Relaxed point defects in La4CoCu3 (Pm)

Each is one defect in a periodic cell, named by the atoms that it adds and removes. Nearby atoms may have rearranged, and its site needn't be the most stable one. Unless it was free, the lattice is the bulk crystal's, which may come from another functional.

One La vacancy (Co8Cu24La31, net moment 0.5 μB), relaxed in r2SCAN+rVV10:
63
Lattice="-7.5197 9.1332 -0.0485 7.5197 9.1332 0.0485 7.4451 0 -11.0208" pbc="T T T"
Cu 11.059 11.417 -10.581
Cu 11.03 6.824 -10.477
Cu 3.51 6.876 -10.526
La 1.3 9.149 -10.497
La 8.819 4.551 -10.449
La 8.813 9.126 -10.409
Cu 3.549 11.417 -10.433
La 8.813 13.707 -10.409
Cu 7.262 2.283 -8.862
Cu 7.293 6.857 -8.853
Cu 7.293 15.976 -8.853
La 5.165 4.598 -8.818
La 12.685 9.102 -8.77
La 5.353 9.289 -8.533
Cu 7.487 11.417 -8.486
La 5.353 13.544 -8.533
La 10.154 11.417 -7.809
La 9.935 6.788 -7.673
La 2.415 6.912 -7.722
Co 8.104 9.032 -7.748
Co 0.255 9.16 -7.688
La 2.37 11.417 -7.672
Co 8.104 13.801 -7.748
Co 7.775 4.54 -7.64
La -1.306 6.967 -6.192
La -1.306 11.417 -6.171
La 6.213 6.733 -6.143
Cu 3.882 4.563 -6.026
Cu 3.967 9.089 -5.99
Cu 11.402 9.137 -5.978
Cu 3.967 13.744 -5.99
La 0.921 4.378 -5.35
La 8.441 9.322 -5.302
Cu 3.759 11.417 -5.129
Cu 3.416 2.283 -4.996
Cu 3.436 6.807 -4.968
La 1.202 9.153 -4.997
La 1.202 13.68 -4.997
Cu 3.436 16.026 -4.968
Cu -0.325 6.827 -3.447
Cu 7.195 6.873 -3.399
La 5.1 9.17 -3.364
Cu -0.346 11.417 -3.361
Cu 7.194 11.417 -3.358
La 5.1 13.664 -3.364
La 5.041 4.551 -3.287
La -2.479 9.149 -3.335
Co 0.188 4.559 -2.265
La 2.324 11.417 -2.269
La 2.319 2.283 -2.232
La 2.295 6.811 -2.232
Co 0.188 9.118 -2.177
Co 7.708 9.141 -2.216
Co 0.188 13.715 -2.177
La 2.295 16.022 -2.232
La -1.227 2.283 -0.674
La -1.268 6.876 -0.652
La -1.268 15.957 -0.652
La -1.24 11.417 -0.562
Cu 4.07 9.114 -0.539
Cu -3.394 9.157 -0.453
Cu -3.394 13.676 -0.453
Cu 4.07 13.719 -0.539

One Co vacancy (Co7Cu24La32, net moment 0.2 μB), relaxed in r2SCAN+rVV10:
63
Lattice="-7.5197 9.1332 -0.0485 7.5197 9.1332 0.0485 7.4451 0 -11.0208" pbc="T T T"
La 8.74 4.578 -10.451
Cu 3.457 6.858 -10.498
La 1.178 9.133 -10.539
La 8.737 9.133 -10.46
Cu 3.457 11.409 -10.498
La 8.74 13.689 -10.451
Cu 10.996 6.856 -10.446
Cu 10.996 11.411 -10.446
Cu 7.18 2.338 -8.886
Cu 7.18 15.928 -8.886
La 5.109 4.584 -8.789
Cu 7.223 6.852 -8.839
La 5.068 9.133 -8.817
La 12.657 9.133 -8.769
Cu 7.223 11.414 -8.839
La 5.109 13.682 -8.789
La 2.325 6.812 -7.753
La 2.325 11.455 -7.753
La 9.862 6.845 -7.668
La 9.862 11.421 -7.668
Co 7.731 4.56 -7.612
Co 7.715 9.133 -7.647
Co 7.731 13.707 -7.612
La -1.367 6.773 -6.147
La 6.184 6.866 -6.1
Cu 3.904 9.133 -6.064
La 6.184 11.4 -6.1
La -1.367 11.494 -6.147
Cu 3.97 4.587 -6.03
Cu 11.557 9.133 -6.008
Cu 3.97 13.68 -6.03
Cu 3.478 2.292 -4.96
La 1.22 4.573 -4.996
Cu 3.442 6.867 -4.975
Cu 3.442 11.4 -4.975
La 1.22 13.694 -4.996
Cu 3.478 15.974 -4.96
La 1.216 9.133 -4.896
La 8.773 9.133 -4.939
Cu -0.291 6.842 -3.38
Cu -0.291 11.424 -3.38
Cu 7.242 6.856 -3.329
La -2.403 9.133 -3.336
La 5.083 9.133 -3.28
Cu 7.242 11.41 -3.329
La 5.093 4.584 -3.244
La 5.093 13.682 -3.244
La 2.35 2.293 -2.177
Co 0.238 4.564 -2.167
La 2.346 6.833 -2.165
Co 0.295 9.133 -2.2
La 2.346 11.433 -2.165
Co 0.238 13.703 -2.167
La 2.35 15.974 -2.177
Co 7.781 9.133 -2.111
La -1.265 2.276 -0.639
La -1.263 6.853 -0.631
Cu -3.508 9.133 -0.55
La -1.263 11.413 -0.631
La -1.265 15.991 -0.639
Cu 4.037 4.563 -0.466
Cu 4.039 9.133 -0.483
Cu 4.037 13.703 -0.466

One Cu vacancy (Co8Cu23La32, net moment 0.2 μB), relaxed in r2SCAN+rVV10:
63
Lattice="-7.5197 9.1332 -0.0485 7.5197 9.1332 0.0485 7.4451 0 -11.0208" pbc="T T T"
La 8.716 4.566 -10.479
Cu 3.466 6.853 -10.475
La 1.227 9.133 -10.459
La 8.721 9.133 -10.463
Cu 3.466 11.414 -10.475
La 8.716 13.701 -10.479
Cu 10.972 6.85 -10.45
Cu 10.972 11.416 -10.45
Cu 7.201 2.283 -8.866
Cu 7.201 15.984 -8.866
La 5.097 4.561 -8.803
Cu 7.174 6.865 -8.848
La 12.605 9.133 -8.753
Cu 7.174 11.402 -8.848
La 5.097 13.705 -8.803
La 5.006 9.133 -8.636
La 2.292 6.783 -7.718
La 9.813 6.851 -7.678
Co 7.624 9.133 -7.658
La 9.813 11.416 -7.678
La 2.292 11.483 -7.718
Co 7.73 4.573 -7.636
Co 0.274 9.133 -7.637
Co 7.73 13.693 -7.636
La -1.269 6.879 -6.154
La -1.269 11.387 -6.154
Cu 4.01 4.515 -6.055
La 6.205 6.847 -6.094
La 6.205 11.42 -6.094
Cu 4.01 13.751 -6.055
Cu 11.509 9.133 -5.993
Cu 3.505 2.265 -4.975
La 1.246 4.546 -4.988
Cu 3.48 6.739 -4.954
La 1.411 9.133 -5.03
Cu 3.48 11.528 -4.954
La 1.246 13.721 -4.988
Cu 3.505 16.001 -4.975
La 8.749 9.133 -4.949
Cu -0.255 6.864 -3.378
La 5.019 9.133 -3.405
Cu -0.255 11.403 -3.378
La 5.121 4.543 -3.269
Cu 7.228 6.858 -3.334
La -2.395 9.133 -3.314
Cu 7.228 11.408 -3.334
La 5.121 13.724 -3.269
La 2.349 2.271 -2.171
Co 0.232 4.562 -2.197
La 2.347 6.84 -2.175
Co 0.262 9.133 -2.208
Co 7.714 9.133 -2.182
La 2.347 11.427 -2.175
Co 0.232 13.704 -2.197
La 2.349 15.995 -2.171
La -1.29 2.249 -0.66
La -1.29 16.017 -0.66
La -1.278 6.877 -0.615
La -1.278 11.39 -0.615
Cu 4.033 4.56 -0.484
Cu -3.468 9.133 -0.481
Cu 4.02 9.133 -0.538
Cu 4.033 13.706 -0.484
